Relaxed crystal structures

Sr2HoWO6 (C2/m), relaxed in r2SCAN+U:
{"group": "C2/m", "cell": {"a": 9.948, "b": 5.861, "c": 5.879, "beta": 125.69}, "sites": [["Sr", "4i", 0.2479, 0, 0.7326], ["Ho", "2a", 0, 0, 0], ["W", "2d", 0, 0.5, 0.5], ["O", "4i", 0.2709, 0, 0.186], ["O", "8j", 0.0478, 0.26, 0.3105]]}

Ba2HoWO6 (I4/mmm), relaxed in r2SCAN+U:
{"group": "I4/mmm", "cell": {"a": 5.985, "c": 8.292}, "sites": [["Ba", "4d", 0, 0.5, 0.25], ["Ho", "2a", 0, 0, 0], ["W", "2b", 0, 0, 0.5], ["O", "4e", 0, 0, 0.2688], ["O", "8h", 0.2616, 0.2616, 0]]}

Ba2ScWO6 (I4/mmm), relaxed in r2SCAN+U:
{"group": "I4/mmm", "cell": {"a": 5.842, "c": 8.106}, "sites": [["Ba", "4d", 0, 0.5, 0.25], ["Sc", "2a", 0, 0, 0], ["W", "2b", 0, 0, 0.5], ["O", "4e", 0, 0, 0.2635], ["O", "8h", 0.255, 0.255, 0]]}

Ba2CaWO6 (Fm-3m), relaxed in r2SCAN+U:
{"group": "Fm-3m", "cell": {"a": 8.407}, "sites": [["Ba", "8c", 0.25, 0.25, 0.25], ["Ca", "4a", 0, 0, 0], ["W", "4b", 0.5, 0.5, 0.5], ["O", "24e", 0.2712, 0, 0]]}

Rb2PaWO6 (I4/mmm), relaxed in r2SCAN+U:
{"group": "I4/mmm", "cell": {"a": 5.927, "c": 8.442}, "sites": [["Rb", "4d", 0, 0.5, 0.25], ["Pa", "2a", 0, 0, 0], ["W", "2b", 0, 0, 0.5], ["O", "4e", 0, 0, 0.2749], ["O", "8h", 0.2558, 0.2558, 0]]}

Rb2PaTaO6 (Fm-3m), relaxed in r2SCAN+U:
{"group": "Fm-3m", "cell": {"a": 8.413}, "sites": [["Rb", "8c", 0.25, 0.25, 0.25], ["Pa", "4a", 0, 0, 0], ["Ta", "4b", 0.5, 0.5, 0.5], ["O", "24e", 0.2613, 0, 0]]}

Ba2LuWO6 (I4/mmm), relaxed in r2SCAN+U:
{"group": "I4/mmm", "cell": {"a": 5.95, "c": 8.238}, "sites": [["Ba", "4d", 0, 0.5, 0.25], ["Lu", "2a", 0, 0, 0], ["W", "2b", 0, 0, 0.5], ["O", "4e", 0, 0, 0.2673], ["O", "8h", 0.26, 0.26, 0]]}

Tl2TaWO6 (Imma), relaxed in r2SCAN+U:
{"group": "Imma", "cell": {"a": 7.508, "b": 7.476, "c": 10.644}, "sites": [["Tl", "4b", 0, 0, 0.5], ["Tl", "4d", 0.25, 0.25, 0.75], ["W", "4a", 0, 0, 0], ["Ta", "4c", 0.25, 0.25, 0.25], ["O", "4e", 0, 0.25, 0.9447], ["O", "4e", 0, 0.25, 0.3089], ["O", "16j", 0.1789, 0.0648, 0.1246]]}

Ra2HfWO6 (I4/mmm), relaxed in r2SCAN+U:
{"group": "I4/mmm", "cell": {"a": 5.868, "c": 8.476}, "sites": [["Ra", "4d", 0, 0.5, 0.25], ["Hf", "2a", 0, 0, 0], ["W", "2b", 0, 0, 0.5], ["O", "4e", 0, 0, 0.247], ["O", "8h", 0.2543, 0.2543, 0]]}

Ra2WMoO6 (I4/mmm), relaxed in r2SCAN+U:
{"group": "I4/mmm", "cell": {"a": 5.916, "c": 8.151}, "sites": [["Ra", "4d", 0, 0.5, 0.25], ["Mo", "2a", 0, 0, 0], ["W", "2b", 0, 0, 0.5], ["O", "4e", 0, 0, 0.2635], ["O", "8h", 0.2567, 0.2567, 0]]}

Ra2HfWO6 (P4/mbm), relaxed in r2SCAN+U:
{"group": "P4/mbm", "cell": {"a": 5.932, "c": 8.303}, "sites": [["Ra", "4e", 0, 0, 0.2442], ["W", "2d", 0, 0.5, 0], ["Hf", "2c", 0, 0.5, 0.5], ["O", "4f", 0, 0.5, 0.2457], ["O", "4g", 0.2573, 0.7573, 0], ["O", "4h", 0.2507, 0.7507, 0.5]]}

Ra2NbWO6 (Fm-3m), relaxed in r2SCAN+U:
{"group": "Fm-3m", "cell": {"a": 8.313}, "sites": [["Ra", "8c", 0.25, 0.25, 0.25], ["Nb", "4a", 0, 0, 0], ["W", "4b", 0.5, 0.5, 0.5], ["O", "24e", 0.2425, 0, 0]]}

LuAc2WO6 (P21/c), relaxed in r2SCAN+U:
{"group": "P2_1/n", "cell": {"a": 5.887, "b": 5.99, "c": 8.358, "beta": 89.92}, "sites": [["Ac", "4e", 0.9904, 0.042, 0.2493], ["Lu", "2b", 0.5, 0, 0], ["W", "2c", 0.5, 0, 0.5], ["O", "4e", 0.0924, 0.4668, 0.2471], ["O", "4e", 0.7097, 0.2948, 0.051], ["O", "4e", 0.7026, 0.2907, 0.4523]]}

Ba2CdWO6 (Fm-3m), relaxed in r2SCAN+U:
{"group": "Fm-3m", "cell": {"a": 8.365}, "sites": [["Ba", "8c", 0.25, 0.25, 0.25], ["Cd", "4a", 0, 0, 0], ["W", "4b", 0.5, 0.5, 0.5], ["O", "24e", 0.2705, 0, 0]]}

Ra2HfWO6 (I4/mmm), relaxed in HSE06:
{"group": "I4/mmm", "cell": {"a": 5.905, "c": 8.265}, "sites": [["Ra", "4d", 0, 0.5, 0.25], ["Hf", "2a", 0, 0, 0], ["W", "2b", 0, 0, 0.5], ["O", "4e", 0, 0, 0.2552], ["O", "8h", 0.2518, 0.2518, 0]]}
